Relaxed point defects in C8H (P-3m1)

Each is one defect in a periodic cell, named by the atoms that it adds and removes. Nearby atoms may have rearranged, and its site needn't be the most stable one. Unless it was free, the lattice is the bulk crystal's, which may come from another functional.

B in place of one C atom (BC399H50, charge -1), loosely relaxed in r2SCAN+rVV10:
450
Lattice="12.5816 0 0 6.2908 10.896 0 0 0 19.0543" pbc="T T T"
B 0 -0.001 0.772
C 3.773 2.178 0.773
C 6.291 2.179 0.772
C 8.81 2.178 0.773
C 11.328 2.189 0.777
C 13.836 2.188 0.778
C 2.517 4.362 0.772
C 5.033 4.358 0.772
C 7.55 4.358 0.772
C 10.065 4.362 0.773
C 12.582 4.359 0.772
C 3.772 6.535 0.772
C 6.291 6.541 0.773
C 8.811 6.535 0.772
C 11.324 6.537 0.772
C 13.84 6.537 0.772
C 7.56 8.715 0.777
C 10.067 8.716 0.772
C 12.582 8.717 0.772
C 15.097 8.716 0.772
C 17.604 8.715 0.777
C 8.814 10.887 0.777
C 11.328 10.895 0.772
C 13.837 10.894 0.772
C 16.35 10.887 0.777
C 2.514 1.451 1.285
C 5.033 1.453 1.285
C 7.55 1.453 1.285
C 10.069 1.451 1.285
C 12.582 1.487 1.297
C 3.775 3.632 1.285
C 6.291 3.632 1.285
C 8.807 3.632 1.285
C 11.318 3.638 1.284
C 13.846 3.638 1.284
C 5.033 5.811 1.285
C 7.549 5.811 1.285
C 10.065 5.811 1.285
C 12.582 5.812 1.285
C 15.099 5.81 1.285
C 6.291 7.994 1.285
C 8.81 7.982 1.284
C 11.324 7.99 1.285
C 13.84 7.99 1.285
C 16.354 7.982 1.284
C 7.579 10.153 1.297
C 10.074 10.172 1.284
C 12.582 10.171 1.285
C 15.09 10.172 1.284
C 17.585 10.153 1.297
C 2.516 1.452 2.826
C 5.033 1.452 2.828
C 7.55 1.452 2.828
C 10.068 1.451 2.827
C 12.583 1.465 2.827
C 3.775 3.631 2.828
C 6.292 3.632 2.828
C 8.809 3.631 2.828
C 11.324 3.633 2.829
C 13.841 3.633 2.829
C 5.033 5.811 2.828
C 7.55 5.811 2.828
C 10.067 5.811 2.829
C 12.583 5.81 2.829
C 15.098 5.811 2.829
C 6.292 7.991 2.826
C 8.809 7.99 2.829
C 11.324 7.99 2.829
C 13.841 7.99 2.829
C 16.356 7.989 2.829
C 7.561 10.163 2.827
C 10.068 10.168 2.829
C 12.583 10.168 2.829
C 15.098 10.168 2.829
C 17.604 10.163 2.827
C 1.258 0.725 3.338
C 3.774 0.726 3.341
C 6.292 0.726 3.341
C 8.809 0.726 3.341
C 11.326 0.726 3.338
C 2.517 2.905 3.341
C 5.034 2.905 3.341
C 7.55 2.905 3.341
C 10.067 2.905 3.341
C 12.583 2.908 3.35
C 3.775 5.085 3.341
C 6.292 5.085 3.341
C 8.808 5.084 3.341
C 11.324 5.084 3.342
C 13.841 5.084 3.342
C 5.034 7.265 3.341
C 7.55 7.265 3.341
C 10.066 7.264 3.342
C 12.583 7.264 3.342
C 15.099 7.264 3.343
C 6.292 9.444 3.338
C 11.324 9.443 3.343
C 13.841 9.443 3.342
C 8.811 9.442 3.35
C 16.354 9.441 3.35
C 1.26 0.726 4.881
C 3.776 0.726 4.884
C 6.292 0.725 4.884
C 8.809 0.726 4.884
C 11.325 0.726 4.881
C 2.518 2.905 4.884
C 5.034 2.905 4.884
C 7.551 2.905 4.884
C 10.067 2.905 4.884
C 12.583 2.908 4.888
C 3.776 5.084 4.884
C 6.293 5.084 4.884
C 8.809 5.084 4.884
C 11.325 5.085 4.886
C 13.841 5.085 4.886
C 5.034 7.263 4.884
C 7.55 7.263 4.884
C 10.068 7.263 4.885
C 12.583 7.263 4.885
C 15.099 7.263 4.886
C 6.292 9.442 4.881
C 8.812 9.441 4.888
C 11.326 9.442 4.886
C 13.841 9.442 4.886
C 16.354 9.441 4.888
C 0.002 -0.001 5.396
C 2.518 0 5.398
C 5.034 -0.001 5.398
C 7.551 -0.001 5.398
C 10.067 0 5.398
C 1.26 2.179 5.398
C 3.776 2.179 5.398
C 6.293 2.179 5.397
C 8.809 2.179 5.398
C 11.325 2.179 5.398
C 2.518 4.358 5.398
C 5.034 4.358 5.397
C 7.551 4.358 5.397
C 10.067 4.358 5.398
C 12.583 4.359 5.401
C 3.776 6.537 5.398
C 6.293 6.537 5.398
C 8.809 6.537 5.398
C 11.325 6.537 5.399
C 13.841 6.537 5.399
C 5.034 8.716 5.398
C 7.55 8.716 5.398
C 10.068 8.716 5.401
C 12.583 8.716 5.399
C 15.099 8.716 5.401
C 0.002 -0.001 6.945
C 2.518 -0.001 6.947
C 5.035 -0.001 6.947
C 7.551 -0.001 6.947
C 1.26 2.178 6.947
C 3.776 2.179 6.947
C 6.293 2.179 6.946
C 8.809 2.178 6.947
C 11.325 2.178 6.947
C 2.518 4.358 6.947
C 5.035 4.357 6.946
C 7.551 4.357 6.946
C 10.067 4.358 6.947
C 12.583 4.358 6.948
C 3.776 6.537 6.947
C 6.293 6.536 6.947
C 8.809 6.537 6.947
C 11.325 6.537 6.948
C 13.841 6.537 6.948
C 5.034 8.716 6.947
C 7.551 8.716 6.947
C 10.068 8.716 6.948
C 12.583 8.716 6.948
C 15.099 8.716 6.948
C 16.358 10.895 6.947
C 2.518 1.452 7.434
C 5.035 1.452 7.434
C 7.551 1.452 7.434
C 10.067 1.452 7.434
C 12.584 1.452 7.434
C 3.777 3.632 7.434
C 6.293 3.631 7.434
C 8.809 3.631 7.434
C 11.325 3.631 7.435
C 13.842 3.631 7.435
C 5.035 5.81 7.434
C 7.551 5.81 7.434
C 10.067 5.81 7.434
C 12.583 5.81 7.436
C 15.1 5.811 7.435
C 6.293 7.99 7.434
C 8.809 7.99 7.435
C 11.325 7.99 7.436
C 13.842 7.99 7.436
C 16.358 7.99 7.435
C 7.55 10.169 7.434
C 10.067 10.169 7.435
C 12.583 10.169 7.435
C 15.1 10.169 7.435
C 17.617 10.169 7.434
H 2.519 1.452 8.541
H 5.035 1.453 8.541
H 7.55 1.453 8.541
H 10.066 1.452 8.541
H 12.583 1.452 8.542
H 3.777 3.631 8.541
H 6.293 3.631 8.541
H 8.808 3.631 8.541
H 11.324 3.631 8.542
H 13.843 3.631 8.542
H 5.035 5.809 8.541
H 7.55 5.809 8.541
H 10.066 5.81 8.542
H 12.583 5.812 8.543
H 15.1 5.81 8.542
H 6.292 7.988 8.541
H 8.808 7.988 8.542
H 11.326 7.989 8.543
H 13.84 7.989 8.543
H 16.358 7.988 8.542
H 7.55 10.169 8.542
H 10.068 10.17 8.542
H 12.583 10.17 8.542
H 15.099 10.17 8.542
H 17.616 10.169 8.542
H 1.257 0.727 10.512
H 3.774 0.727 10.513
H 6.29 0.727 10.514
H 8.805 0.727 10.513
H 11.322 0.727 10.512
H 2.516 2.908 10.513
H 5.033 2.907 10.513
H 7.547 2.907 10.513
H 10.064 2.908 10.513
H 12.58 2.908 10.512
H 3.773 5.086 10.514
H 6.29 5.084 10.513
H 8.806 5.086 10.514
H 11.322 5.086 10.514
H 13.838 5.086 10.514
H 5.031 7.264 10.513
H 7.549 7.264 10.513
H 10.065 7.265 10.514
H 12.58 7.265 10.514
H 15.096 7.265 10.514
H 6.29 9.443 10.512
H 8.807 9.443 10.512
H 11.323 9.443 10.514
H 13.838 9.443 10.514
H 16.354 9.443 10.512
C 1.257 0.727 11.619
C 3.773 0.727 11.62
C 6.289 0.727 11.62
C 8.805 0.727 11.62
C 11.322 0.727 11.619
C 2.515 2.906 11.62
C 5.031 2.906 11.62
C 7.548 2.906 11.62
C 10.064 2.906 11.62
C 12.58 2.907 11.619
C 3.773 5.085 11.62
C 6.289 5.085 11.62
C 8.806 5.085 11.621
C 11.322 5.086 11.62
C 13.838 5.086 11.62
C 5.031 7.264 11.62
C 7.548 7.264 11.62
C 10.064 7.264 11.62
C 12.58 7.265 11.62
C 15.096 7.264 11.62
C 6.289 9.443 11.619
C 8.806 9.443 11.619
C 11.322 9.443 11.62
C 13.838 9.443 11.62
C 16.354 9.443 11.619
C 2.515 0.001 12.107
C 5.031 0.001 12.108
C 7.548 0.001 12.108
C 10.064 0.001 12.107
C 12.58 0.001 12.107
C 3.774 2.18 12.107
C 6.289 2.18 12.108
C 8.805 2.18 12.107
C 11.322 2.18 12.107
C 13.838 2.18 12.107
C 5.031 4.359 12.108
C 7.548 4.359 12.108
C 10.064 4.359 12.108
C 12.58 4.359 12.108
C 15.096 4.359 12.108
C 6.289 6.538 12.107
C 8.806 6.538 12.108
C 11.322 6.538 12.108
C 13.838 6.538 12.108
C 16.355 6.538 12.108
C 7.548 8.717 12.107
C 10.064 8.717 12.108
C 12.58 8.717 12.108
C 15.096 8.717 12.108
C 17.613 8.717 12.107
C 2.515 0.001 13.655
C 5.031 0 13.657
C 7.548 0.001 13.657
C 10.064 0 13.655
C 12.58 0 13.656
C 3.773 2.18 13.655
C 6.29 2.18 13.657
C 8.806 2.18 13.655
C 11.322 2.18 13.655
C 13.839 2.18 13.655
C 5.031 4.359 13.657
C 7.548 4.359 13.657
C 10.064 4.359 13.657
C 12.58 4.359 13.657
C 15.097 4.359 13.657
C 6.29 6.538 13.655
C 8.806 6.538 13.657
C 11.322 6.538 13.657
C 13.839 6.538 13.657
C 16.355 6.538 13.657
C 7.548 8.717 13.655
C 10.064 8.717 13.657
C 12.58 8.717 13.657
C 15.097 8.717 13.657
C 17.613 8.717 13.655
C 2.517 1.454 14.168
C 5.031 1.454 14.17
C 7.548 1.454 14.17
C 10.062 1.454 14.168
C 12.58 1.454 14.17
C 3.773 3.633 14.17
C 6.29 3.633 14.17
C 8.806 3.633 14.17
C 11.322 3.633 14.17
C 13.839 3.633 14.17
C 5.032 5.812 14.17
C 7.548 5.812 14.17
C 10.064 5.812 14.17
C 12.58 5.812 14.17
C 15.097 5.812 14.17
C 6.29 7.989 14.168
C 8.806 7.991 14.17
C 11.322 7.991 14.17
C 13.839 7.991 14.17
C 16.355 7.991 14.17
C 7.548 10.17 14.17
C 10.064 10.17 14.17
C 12.58 10.17 14.17
C 15.097 10.17 14.17
C 17.613 10.17 14.169
C 2.517 1.454 15.708
C 5.032 1.453 15.713
C 7.548 1.453 15.713
C 10.063 1.454 15.708
C 12.581 1.453 15.711
C 3.774 3.632 15.713
C 6.29 3.632 15.713
C 8.807 3.632 15.713
C 11.323 3.632 15.713
C 13.839 3.632 15.713
C 5.032 5.812 15.713
C 7.548 5.811 15.713
C 10.065 5.811 15.713
C 12.581 5.811 15.713
C 15.097 5.811 15.713
C 6.29 7.989 15.708
C 8.807 7.991 15.713
C 11.323 7.991 15.713
C 13.839 7.991 15.713
C 16.356 7.991 15.713
C 7.548 10.17 15.711
C 10.064 10.17 15.713
C 12.581 10.17 15.713
C 15.098 10.17 15.713
C 17.614 10.17 15.711
C 1.264 0.73 16.221
C 3.774 0.727 16.226
C 6.29 0.727 16.227
C 8.806 0.727 16.226
C 11.317 0.73 16.221
C 2.516 2.906 16.226
C 5.032 2.906 16.227
C 7.548 2.906 16.227
C 10.064 2.906 16.226
C 12.581 2.905 16.227
C 3.774 5.085 16.227
C 6.29 5.085 16.227
C 8.806 5.085 16.227
C 11.323 5.085 16.227
C 13.839 5.085 16.227
C 5.032 7.264 16.227
C 7.548 7.264 16.226
C 10.064 7.264 16.227
C 12.581 7.264 16.227
C 15.098 7.264 16.227
C 6.29 9.436 16.221
C 8.806 9.444 16.227
C 11.323 9.444 16.227
C 13.839 9.444 16.227
C 16.356 9.444 16.227
C 1.254 0.724 17.758
C 3.772 0.725 17.77
C 6.291 0.726 17.77
C 8.81 0.725 17.77
C 11.327 0.724 17.758
C 2.514 2.904 17.77
C 5.032 2.905 17.77
C 7.55 2.905 17.77
C 10.068 2.904 17.77
C 12.582 2.903 17.77
C 3.774 5.085 17.77
C 6.291 5.086 17.77
C 8.807 5.085 17.77
C 11.324 5.084 17.77
C 13.839 5.084 17.77
C 5.033 7.267 17.77
C 7.549 7.267 17.77
C 10.065 7.265 17.77
C 12.581 7.264 17.769
C 15.098 7.264 17.77
C 6.291 9.448 17.757
C 8.805 9.444 17.77
C 11.323 9.443 17.77
C 13.84 9.443 17.77
C 16.358 9.444 17.77
C 0 0 18.247
C 2.513 0 18.285
C 5.032 0 18.283
C 7.549 0 18.283
C 10.068 0 18.285
C 1.256 2.177 18.285
C 3.773 2.179 18.284
C 6.291 2.18 18.283
C 8.809 2.178 18.284
C 11.325 2.177 18.285
C 2.516 4.358 18.283
C 5.033 4.359 18.283
C 7.549 4.359 18.283
C 10.065 4.358 18.283
C 12.582 4.357 18.284
C 3.775 6.538 18.283
C 6.291 6.54 18.284
C 8.807 6.538 18.283
C 11.323 6.538 18.283
C 13.84 6.538 18.283
C 5.034 8.72 18.285
C 7.548 8.72 18.285
C 10.064 8.717 18.284
C 12.581 8.717 18.283
C 15.099 8.717 18.283

B in place of one C atom (BC399H50, charge +1), relaxed in r2SCAN+rVV10:
450
Lattice="12.5816 0 0 6.2908 10.896 0 0 0 19.0543" pbc="T T T"
B 0.019 0.016 0.765
C 2.525 0.002 0.775
C 5.036 0.005 0.772
C 7.548 0.005 0.773
C 10.068 0.003 0.775
C 3.775 2.184 0.773
C 6.291 2.184 0.773
C 8.808 2.184 0.774
C 11.328 2.196 0.778
C 13.842 2.194 0.775
C 5.033 4.363 0.773
C 7.549 4.363 0.774
C 10.064 4.367 0.775
C 12.582 4.365 0.773
C 15.101 4.366 0.772
C 6.291 6.543 0.774
C 8.809 6.539 0.774
C 11.323 6.542 0.773
C 13.84 6.542 0.773
C 16.356 6.54 0.772
C 7.561 8.718 0.778
C 10.067 8.72 0.773
C 12.582 8.722 0.772
C 15.098 8.722 0.772
C 17.613 8.723 0.774
C 2.508 1.452 1.29
C 5.028 1.454 1.29
C 7.544 1.454 1.29
C 10.061 1.454 1.291
C 12.569 1.488 1.308
C 3.77 3.634 1.29
C 6.287 3.634 1.29
C 8.803 3.635 1.29
C 11.313 3.641 1.29
C 13.838 3.638 1.29
C 5.028 5.812 1.29
C 7.545 5.813 1.29
C 10.061 5.813 1.29
C 12.577 5.814 1.29
C 15.092 5.813 1.291
C 6.286 7.991 1.291
C 8.806 7.983 1.289
C 11.319 7.991 1.29
C 13.833 7.99 1.291
C 16.344 7.983 1.291
C 7.569 10.146 1.308
C 17.566 10.144 1.308
C 10.065 10.171 1.29
C 12.576 10.17 1.291
C 15.083 10.169 1.291
C 2.516 1.457 2.83
C 5.032 1.457 2.831
C 7.549 1.457 2.831
C 10.067 1.457 2.83
C 12.584 1.471 2.833
C 3.774 3.636 2.831
C 6.291 3.636 2.831
C 8.807 3.636 2.832
C 11.324 3.639 2.832
C 13.841 3.638 2.832
C 5.033 5.815 2.831
C 7.549 5.815 2.831
C 10.066 5.816 2.832
C 12.582 5.816 2.831
C 15.098 5.816 2.831
C 6.292 7.995 2.83
C 8.809 7.994 2.832
C 11.324 7.995 2.831
C 13.841 7.995 2.83
C 16.357 7.995 2.831
C 7.562 10.168 2.832
C 10.067 10.174 2.831
C 12.582 10.174 2.831
C 15.099 10.175 2.831
C 17.613 10.173 2.829
C 1.254 0.728 3.344
C 3.772 0.728 3.346
C 6.288 0.729 3.347
C 8.804 0.729 3.347
C 11.32 0.729 3.346
C 2.513 2.908 3.346
C 5.03 2.908 3.346
C 7.547 2.908 3.347
C 10.063 2.909 3.347
C 3.772 5.087 3.347
C 6.289 5.087 3.347
C 8.805 5.088 3.347
C 11.32 5.088 3.349
C 13.837 5.088 3.348
C 5.03 7.265 3.348
C 7.547 7.266 3.347
C 10.063 7.265 3.348
C 12.578 7.266 3.348
C 15.093 7.265 3.349
C 6.288 9.444 3.346
C 11.321 9.445 3.348
C 13.835 9.444 3.349
C 12.578 2.913 3.356
C 8.808 9.442 3.356
C 16.346 9.441 3.355
C 1.258 0.731 4.886
C 3.774 0.73 4.888
C 6.291 0.73 4.888
C 8.807 0.73 4.888
C 11.323 0.731 4.887
C 2.515 2.909 4.889
C 5.032 2.909 4.888
C 7.549 2.909 4.888
C 10.065 2.91 4.888
C 12.581 2.914 4.893
C 3.774 5.089 4.889
C 6.29 5.089 4.888
C 8.807 5.089 4.889
C 11.324 5.09 4.89
C 13.839 5.089 4.89
C 5.032 7.268 4.889
C 7.549 7.268 4.888
C 10.066 7.268 4.89
C 12.582 7.268 4.889
C 15.098 7.268 4.89
C 6.291 9.447 4.887
C 8.811 9.445 4.892
C 11.324 9.447 4.889
C 13.84 9.447 4.889
C 16.355 9.447 4.891
C 2.515 0.003 5.403
C 5.031 0.004 5.402
C 7.547 0.003 5.403
C 10.063 0.003 5.403
C 12.58 0.003 5.4
C 3.773 2.182 5.402
C 6.289 2.183 5.402
C 8.806 2.183 5.403
C 11.322 2.183 5.404
C 13.838 2.183 5.403
C 5.031 4.361 5.402
C 7.548 4.361 5.403
C 10.064 4.362 5.403
C 12.58 4.363 5.407
C 15.097 4.361 5.403
C 6.29 6.54 5.403
C 8.806 6.541 5.403
C 11.322 6.541 5.405
C 13.838 6.54 5.404
C 16.355 6.54 5.403
C 7.548 8.719 5.403
C 10.065 8.719 5.407
C 12.58 8.72 5.404
C 15.095 8.719 5.405
C 17.613 8.719 5.403
C 12.581 0.004 6.949
C 2.516 0.004 6.951
C 5.032 0.004 6.951
C 7.549 0.004 6.951
C 10.065 0.005 6.952
C 3.773 2.183 6.951
C 6.29 2.183 6.951
C 8.807 2.183 6.951
C 11.322 2.183 6.952
C 13.839 2.183 6.951
C 5.032 4.362 6.951
C 7.548 4.362 6.951
C 10.065 4.362 6.952
C 12.581 4.364 6.955
C 15.097 4.362 6.951
C 6.29 6.541 6.951
C 8.806 6.541 6.951
C 11.323 6.542 6.953
C 13.839 6.542 6.953
C 16.356 6.541 6.952
C 7.548 8.72 6.951
C 10.066 8.72 6.954
C 12.581 8.721 6.952
C 15.097 8.721 6.953
C 17.614 8.721 6.952
C 2.516 1.457 7.439
C 5.032 1.457 7.438
C 7.548 1.457 7.438
C 10.064 1.457 7.44
C 12.581 1.457 7.438
C 3.774 3.636 7.438
C 6.29 3.636 7.438
C 8.806 3.636 7.439
C 11.323 3.636 7.44
C 13.839 3.636 7.44
C 5.032 5.814 7.438
C 7.548 5.815 7.439
C 10.064 5.815 7.439
C 12.581 5.816 7.442
C 15.098 5.814 7.439
C 6.291 7.994 7.439
C 8.806 7.994 7.44
C 11.323 7.994 7.441
C 13.839 7.994 7.44
C 16.356 7.994 7.439
C 7.548 10.174 7.438
C 10.065 10.174 7.439
C 12.581 10.174 7.438
C 15.098 10.174 7.439
C 17.614 10.174 7.438
H 2.517 1.457 8.546
H 5.033 1.458 8.545
H 7.548 1.457 8.545
H 10.064 1.457 8.546
H 12.581 1.456 8.545
H 3.775 3.636 8.545
H 6.29 3.636 8.545
H 8.806 3.636 8.545
H 11.322 3.636 8.547
H 13.841 3.636 8.546
H 5.033 5.814 8.545
H 7.548 5.814 8.545
H 10.064 5.815 8.546
H 12.582 5.817 8.548
H 15.099 5.815 8.545
H 6.29 7.994 8.546
H 8.806 7.994 8.546
H 11.325 7.994 8.547
H 13.84 7.994 8.547
H 16.357 7.994 8.545
H 7.548 10.174 8.545
H 10.065 10.175 8.546
H 12.582 10.175 8.545
H 15.097 10.175 8.545
H 17.614 10.174 8.545
H 1.253 0.728 10.514
H 3.77 0.727 10.515
H 6.286 0.727 10.516
H 8.801 0.727 10.515
H 11.318 0.728 10.515
H 2.512 2.907 10.515
H 5.028 2.907 10.515
H 7.543 2.907 10.515
H 10.06 2.908 10.515
H 12.577 2.908 10.515
H 3.769 5.086 10.515
H 6.286 5.084 10.515
H 8.802 5.086 10.515
H 11.319 5.087 10.516
H 13.835 5.086 10.516
H 5.027 7.264 10.514
H 7.545 7.264 10.515
H 10.061 7.265 10.516
H 12.576 7.265 10.516
H 15.092 7.265 10.516
H 6.286 9.444 10.514
H 8.803 9.444 10.515
H 11.319 9.444 10.516
H 13.834 9.444 10.516
H 16.35 9.444 10.515
C 1.253 0.728 11.621
C 3.77 0.728 11.622
C 6.286 0.727 11.622
C 8.802 0.728 11.621
C 11.319 0.728 11.621
C 2.511 2.907 11.622
C 5.028 2.907 11.622
C 7.544 2.907 11.621
C 10.06 2.907 11.621
C 12.577 2.907 11.621
C 3.77 5.086 11.622
C 6.286 5.085 11.621
C 8.802 5.086 11.622
C 11.318 5.086 11.623
C 13.835 5.086 11.623
C 5.028 7.265 11.621
C 7.544 7.265 11.621
C 10.061 7.265 11.622
C 12.577 7.265 11.623
C 15.093 7.265 11.623
C 6.286 9.444 11.621
C 8.802 9.444 11.621
C 11.319 9.444 11.623
C 13.835 9.444 11.623
C 16.351 9.444 11.621
C 2.512 0.001 12.108
C 5.028 0.001 12.109
C 7.544 0.001 12.109
C 10.06 0.001 12.108
C 12.577 0.001 12.108
C 3.77 2.181 12.108
C 6.286 2.181 12.109
C 8.802 2.181 12.108
C 11.319 2.181 12.109
C 13.835 2.181 12.108
C 5.028 4.359 12.109
C 7.544 4.359 12.109
C 10.061 4.36 12.11
C 12.577 4.36 12.109
C 15.093 4.36 12.109
C 6.286 6.538 12.108
C 8.802 6.539 12.109
C 11.319 6.539 12.11
C 13.835 6.539 12.11
C 16.351 6.539 12.109
C 7.544 8.718 12.108
C 10.061 8.718 12.109
C 12.577 8.718 12.11
C 15.093 8.718 12.109
C 17.61 8.718 12.108
C 2.513 0.002 13.657
C 5.028 0.002 13.658
C 7.545 0.001 13.658
C 10.061 0.002 13.657
C 12.577 0.002 13.657
C 3.771 2.181 13.657
C 6.287 2.181 13.658
C 8.802 2.181 13.656
C 11.319 2.181 13.657
C 13.836 2.181 13.657
C 5.029 4.36 13.658
C 7.545 4.36 13.658
C 10.061 4.36 13.658
C 12.577 4.36 13.658
C 15.093 4.36 13.658
C 6.286 6.539 13.656
C 8.803 6.54 13.658
C 11.319 6.54 13.658
C 13.835 6.54 13.659
C 16.352 6.54 13.658
C 7.545 8.718 13.657
C 10.061 8.719 13.658
C 12.577 8.719 13.658
C 15.094 8.719 13.658
C 17.61 8.719 13.656
C 2.512 1.454 14.169
C 5.028 1.454 14.171
C 7.544 1.454 14.172
C 10.059 1.455 14.169
C 12.577 1.455 14.171
C 3.77 3.633 14.171
C 6.286 3.633 14.172
C 8.802 3.633 14.172
C 11.319 3.633 14.172
C 13.835 3.633 14.172
C 5.028 5.812 14.171
C 7.544 5.812 14.171
C 10.06 5.813 14.172
C 12.577 5.813 14.172
C 15.093 5.813 14.171
C 6.286 7.99 14.168
C 8.802 7.992 14.172
C 11.319 7.992 14.172
C 13.835 7.992 14.172
C 16.352 7.992 14.171
C 7.544 10.171 14.17
C 10.061 10.171 14.172
C 12.577 10.171 14.172
C 15.094 10.171 14.172
C 17.609 10.171 14.17
C 2.516 1.457 15.71
C 5.03 1.456 15.713
C 7.546 1.455 15.714
C 10.06 1.457 15.708
C 12.579 1.457 15.712
C 3.772 3.635 15.713
C 6.288 3.635 15.714
C 8.804 3.635 15.714
C 11.32 3.635 15.714
C 13.837 3.635 15.714
C 5.03 5.814 15.713
C 7.546 5.814 15.713
C 10.062 5.813 15.714
C 12.578 5.814 15.714
C 15.095 5.814 15.714
C 6.288 7.991 15.708
C 8.804 7.993 15.714
C 11.32 7.993 15.714
C 13.836 7.993 15.714
C 16.353 7.993 15.714
C 7.547 10.172 15.712
C 10.062 10.172 15.714
C 12.579 10.172 15.714
C 15.095 10.172 15.714
C 17.611 10.172 15.711
C 1.256 0.729 16.225
C 3.769 0.728 16.229
C 6.286 0.728 16.229
C 8.802 0.728 16.228
C 11.312 0.731 16.222
C 2.511 2.907 16.229
C 5.027 2.907 16.229
C 7.544 2.907 16.229
C 10.06 2.907 16.229
C 12.577 2.907 16.229
C 3.77 5.086 16.228
C 6.286 5.087 16.229
C 8.802 5.086 16.229
C 11.319 5.086 16.229
C 13.835 5.086 16.229
C 5.028 7.265 16.228
C 7.544 7.265 16.228
C 10.06 7.266 16.229
C 12.577 7.266 16.229
C 15.093 7.265 16.229
C 6.285 9.437 16.221
C 8.802 9.445 16.229
C 11.319 9.445 16.229
C 13.835 9.445 16.229
C 16.351 9.445 16.228
C 1.258 0.732 17.76
C 3.773 0.73 17.77
C 6.29 0.731 17.77
C 8.807 0.73 17.77
C 11.326 0.731 17.756
C 2.515 2.91 17.77
C 5.032 2.91 17.77
C 7.549 2.909 17.771
C 10.066 2.909 17.771
C 12.581 2.909 17.771
C 3.774 5.089 17.769
C 6.29 5.089 17.77
C 8.806 5.088 17.77
C 11.321 5.088 17.771
C 13.838 5.088 17.77
C 5.032 7.269 17.77
C 7.548 7.269 17.77
C 10.063 7.267 17.771
C 12.58 7.267 17.77
C 15.097 7.268 17.77
C 6.291 9.45 17.756
C 8.805 9.447 17.771
C 11.322 9.447 17.77
C 13.838 9.447 17.77
C 16.357 9.448 17.771
C 18.858 10.892 18.249
C 2.507 0.001 18.289
C 5.027 0.002 18.287
C 7.544 0.001 18.287
C 10.061 0 18.286
C 3.768 2.18 18.287
C 6.286 2.181 18.287
C 8.804 2.18 18.287
C 11.32 2.179 18.288
C 13.832 2.178 18.289
C 5.028 4.36 18.287
C 7.544 4.36 18.287
C 10.061 4.36 18.287
C 12.577 4.36 18.287
C 15.093 4.36 18.287
C 6.286 6.54 18.287
C 8.802 6.539 18.286
C 11.319 6.539 18.286
C 13.835 6.539 18.286
C 16.351 6.538 18.286
C 7.543 8.72 18.288
C 10.06 8.718 18.287
C 12.576 8.718 18.286
C 15.092 8.718 18.286
C 17.608 8.719 18.286
